Relaxed structures: Fm-3m NaBr(100) on Pnma Sb2Se3(101)

4 cells of NaBr(100) on 1 of Sb2Se3(101), with [011] along [010]; the film is strained by +0.3% and −4.2% in the plane and +0.9% along its normal. The learned potential PET-MAD placed the film on the substrate, for up to three pairs of terminations. DFT then relaxed up to 6 Å on each side of the interface, with the rest of the substrate held and the rest of the film rigid, and the same atoms of each slab alone.

The interface (28 Br, 28 Na, 24 Sb and 36 Se atoms), relaxed in r2SCAN+rVV10:
116
Lattice="3.9915 0 0 0 16.7098 0 0 0 60.48" pbc="T T F"
Se 2.996 14.915 7.474
Se 0.998 11.791 8.732
Sb 1.002 14.415 9.132
Se 0.988 8.284 9.171
Sb 2.983 6.592 9.632
Se 0.995 4.117 10.595
Sb 2.994 11.035 10.559
Sb 2.987 1.997 11.21
Se 2.996 13.41 11.569
Se 0.995 0.184 11.934
Se 2.987 6.963 12.228
Se 1.001 10.396 12.743
Sb 0.987 5.099 12.974
Se 2.994 2.97 13.605
Sb 0.998 12.845 13.621
Sb 0.998 0.626 14.585
Se 2.994 15.548 14.748
Sb 2.994 9.497 15.086
Se 2.994 12.143 15.463
Se 2.994 6.311 15.657
Se 0.998 9.389 16.878
Se 0.998 3.556 17.073
Sb 0.998 6.202 17.45
Se 0.998 0.151 17.788
Sb 2.994 15.073 17.951
Sb 2.994 2.855 18.915
Se 0.998 12.729 18.931
Sb 2.994 10.597 19.546
Se 2.994 5.293 19.822
Se 0.998 8.777 20.303
Se 2.994 15.53 20.584
Se 0.998 2.304 21.065
Sb 0.998 13.71 21.341
Sb 0.998 4.742 21.972
Se 2.994 11.578 21.956
Sb 0.998 9.234 22.936
Se 2.994 7.446 23.099
Sb 2.994 1.395 23.437
Se 2.994 4.041 23.814
Se 2.994 14.918 24.008
Se 0.998 1.286 25.229
Se 0.998 12.164 25.424
Sb 0.998 14.809 25.801
Se 0.998 8.759 26.139
Sb 2.994 6.971 26.302
Sb 2.994 11.462 27.266
Se 1.076 4.516 27.381
Sb 3.085 2.419 28.049
Se 2.985 13.833 28.313
Se 1.098 0.553 28.829
Se 3.062 7.329 28.939
Se 0.957 10.803 29.235
Sb 1.069 5.534 29.772
Se 3.079 3.449 30.426
Sb 0.881 13.076 30.501
Sb 2.944 9.501 31.171
Sb 1.148 0.964 31.438
Se 3.148 15.968 31.904
Se 2.97 12.067 32.201
Se 0.905 8.181 32.361
Br 1.507 1.84 34.845
Br 1.48 14.369 35.087
Na 3.475 16.405 35.07
Na 3.555 3.939 35.191
Br 1.598 5.975 35.162
Na 3.585 8.141 35.218
Br 1.578 10.252 35.287
Na 3.533 12.302 35.26
Br 3.524 16.49 38.043
Na 1.533 1.831 38.07
Br 3.538 3.894 38.094
Na 1.548 6.018 38.096
Br 3.545 8.093 38.147
Na 1.531 14.384 38.072
Na 1.544 10.207 38.152
Br 3.534 12.318 38.172
Br 1.539 1.845 41.082
Na 3.535 3.933 41.082
Br 1.539 6.022 41.082
Na 3.535 8.111 41.082
Br 1.539 10.2 41.082
Na 3.535 12.288 41.082
Br 1.539 14.377 41.082
Na 3.535 16.466 41.082
Na 1.539 1.845 44.054
Br 3.535 3.933 44.054
Na 1.539 6.022 44.054
Br 3.535 8.111 44.054
Na 1.539 10.2 44.054
Br 3.535 12.288 44.054
Na 1.539 14.377 44.054
Br 3.535 16.466 44.054
Br 1.539 1.845 47.025
Na 3.535 3.933 47.025
Br 1.539 6.022 47.025
Na 3.535 8.111 47.025
Br 1.539 10.2 47.025
Na 3.535 12.288 47.025
Br 1.539 14.377 47.025
Na 3.535 16.466 47.025
Na 1.547 1.847 50.017
Br 3.537 3.931 49.977
Na 1.547 6.024 50.017
Br 3.537 8.109 49.977
Na 1.547 10.201 50.017
Br 3.537 12.286 49.977
Na 1.547 14.379 50.017
Br 3.537 16.464 49.977
Na 3.539 3.931 52.893
Na 3.539 8.108 52.893
Na 3.539 12.286 52.893
Na 3.539 16.463 52.893
Br 1.542 1.841 53.035
Br 1.542 6.018 53.035
Br 1.542 10.195 53.035
Br 1.542 14.373 53.035

The strained slab of Fm-3m NaBr(100) alone (28 Br and 28 Na atoms), relaxed in r2SCAN+rVV10:
56
Lattice="3.9915 0 0 0 16.7098 0 0 0 32" pbc="T T F"
Br 1.548 1.849 7.021
Br 1.545 6.025 7.021
Br 1.539 10.203 7.024
Br 1.529 14.382 7.025
Na 3.542 3.938 7.164
Na 3.539 8.114 7.162
Na 3.533 12.294 7.162
Na 3.546 16.469 7.168
Na 1.538 1.847 10.025
Na 1.533 6.025 10.025
Na 1.54 10.203 10.027
Na 1.538 14.38 10.028
Br 3.534 3.936 10.073
Br 3.528 8.113 10.071
Br 3.533 12.292 10.073
Br 3.533 16.468 10.073
Br 1.536 1.851 13.026
Na 3.532 3.939 13.026
Br 1.536 6.028 13.026
Na 3.532 8.117 13.026
Br 1.536 10.206 13.026
Na 3.532 12.294 13.026
Br 1.536 14.383 13.026
Na 3.532 16.472 13.026
Na 1.536 1.851 15.997
Br 3.532 3.939 15.997
Na 1.536 6.028 15.997
Br 3.532 8.117 15.997
Na 1.536 10.206 15.997
Br 3.532 12.294 15.997
Na 1.536 14.383 15.997
Br 3.532 16.472 15.997
Br 1.536 1.851 18.969
Na 3.532 3.939 18.969
Br 1.536 6.028 18.969
Na 3.532 8.117 18.969
Br 1.536 10.206 18.969
Na 3.532 12.294 18.969
Br 1.536 14.383 18.969
Na 3.532 16.472 18.969
Br 3.534 3.937 21.92
Br 3.534 8.114 21.92
Br 3.534 12.292 21.92
Br 3.534 16.469 21.92
Na 1.544 1.852 21.96
Na 1.544 6.03 21.96
Na 1.544 10.207 21.96
Na 1.544 14.385 21.96
Na 3.535 3.937 24.837
Na 3.535 8.114 24.837
Na 3.535 12.292 24.837
Na 3.535 16.469 24.837
Br 1.539 1.846 24.979
Br 1.539 6.024 24.979
Br 1.539 10.201 24.979
Br 1.539 14.379 24.979
